Relaxed point defects in InLu7Cr12O48 (C2)

Each is one defect in a periodic cell, named by the atoms that it adds and removes. Nearby atoms may have rearranged, and its site needn't be the most stable one. Unless it was free, the lattice is the bulk crystal's, which may come from another functional.

One interstitial Ag atom (AgCr24In2Lu14O96, net moment 0.9 μB), relaxed in r2SCAN with the lattice free:
137
Lattice="-6.0421 -0.0019 -9.9523 -6.2531 0.0061 9.9383 -9.3319 14.8838 9.9407" pbc="T T T"
Lu -7.612 2.407 -7.505
O -7.017 0.981 -5.98
O -8.135 4 -5.938
Cr -9.182 4.906 -5.007
O -5.173 0.928 -4.066
O -10.223 3.993 -4.078
O -8.677 1.644 -3.398
O -6.611 3.439 -3.449
Lu -10.738 2.396 -2.515
Lu -4.597 2.365 -2.529
Cr -7.668 2.535 -2.516
Cr -10.749 7.479 -2.529
O -6.666 1.625 -1.643
O -8.71 3.457 -1.585
O -11.704 8.455 -1.637
O -9.848 6.531 -1.54
O -12.684 11.366 -1.523
O -10.146 0.954 -0.999
O -3.989 0.964 -0.983
O -11.226 3.996 -0.971
O -5.117 3.963 -0.955
O -7.154 5.783 -0.912
Cr -12.297 4.897 -0.051
Lu -9.238 5.051 -0.052
Cr -9.23 0.002 -0.03
Cr -3.079 0 -0.021
Cr -6.151 4.887 -0.029
In -12.369 9.769 -0.03
O -10.35 9.117 0.67
O -11.311 5.797 0.847
O -8.321 0.971 0.929
O -2.167 0.957 0.947
O -13.362 3.982 0.862
O -7.196 3.998 0.917
O -14.381 10.865 0.959
O -11.787 1.665 1.542
O -9.729 3.478 1.522
O -3.59 3.474 1.532
O -8.68 6.524 1.471
O -11.842 11.398 1.461
O -5.647 1.655 1.594
O -12.828 8.39 1.555
Cr -10.791 2.561 2.435
Lu -13.899 12.463 2.413
Lu -7.714 2.378 2.472
Cr -4.642 2.563 2.467
Cr -13.78 7.441 2.467
Cr -7.796 7.477 2.457
O -9.798 1.656 3.324
O -3.638 1.666 3.349
O -15.947 11.367 3.339
O -11.874 13.189 3.302
O -11.859 3.467 3.358
O -5.694 3.474 3.399
O -12.891 6.472 3.426
O -6.858 6.504 3.417
O -14.756 8.385 3.408
O -8.744 8.4 3.405
O -9.804 11.437 3.427
O -7.138 0.929 4.002
O -8.215 3.968 4.025
O -10.27 5.771 4.046
O -13.404 10.903 4.011
O -14.542 13.907 3.955
O -4.172 5.82 4.06
O -11.357 9.09 4.088
Cr -9.282 4.873 4.942
Lu -12.341 5.007 4.948
Cr -15.445 14.88 4.906
Lu -6.237 5.04 4.968
Lu -15.401 9.876 4.955
Lu -9.299 9.858 4.966
Cr -12.357 10.005 4.957
O -14.431 5.803 5.814
O -8.29 5.777 5.835
O -13.37 9.113 5.839
O -7.21 9.085 5.812
O -16.407 13.951 5.845
O -5.291 0.974 5.91
O -10.346 3.957 5.855
O -17.469 10.918 5.86
O -11.302 10.91 5.887
O -11.737 6.458 6.441
O -14.92 11.483 6.44
O -8.76 1.636 6.544
O -6.708 3.458 6.509
O -5.608 6.505 6.458
O -16.039 8.415 6.465
O -9.895 8.387 6.477
O -8.765 11.372 6.551
O -19.053 13.205 6.614
O -12.842 13.234 6.563
Cr -7.77 2.544 7.43
Cr -10.835 7.425 7.409
Cr -13.89 12.365 7.423
Lu -16.969 12.537 7.413
Lu -10.819 12.462 7.487
O -14.9 13.319 8.241
O -6.771 1.655 8.325
O -8.839 3.459 8.341
O -11.81 8.354 8.328
O -9.922 6.471 8.381
O -12.876 11.449 8.397
O -8.752 13.152 8.393
O -16.291 10.984 8.812
O -10.372 10.853 8.946
O -7.251 5.8 9.012
O -17.611 13.939 8.977
O -11.463 13.941 8.982
O -8.275 9.021 9.076
O -14.322 9.153 9.152
In -12.323 9.8 9.838
Lu -9.304 5.032 9.889
Cr -9.329 9.937 9.926
Cr -15.473 10.051 9.888
O -11.365 5.808 10.783
O -10.449 9.022 10.775
O -19.506 13.937 10.847
O -13.361 13.934 10.851
O -14.678 10.982 10.981
O -8.675 6.494 11.441
O -12.035 11.362 11.41
O -13.087 8.462 11.494
O -9.932 13.157 11.455
O -16.074 13.279 11.562
Cr -10.946 12.26 12.33
Ag -10.897 7.461 12.394
Cr -17.083 12.319 12.376
Lu -14.005 12.52 12.403
O -11.924 13.187 13.217
O -11.417 9.087 14.013
O -13.51 10.899 13.952
O -14.578 13.939 13.965
Cr -12.46 10 14.884
Cr -15.531 14.874 14.907
O -16.431 13.906 15.866
Cr -13.986 12.273 17.451
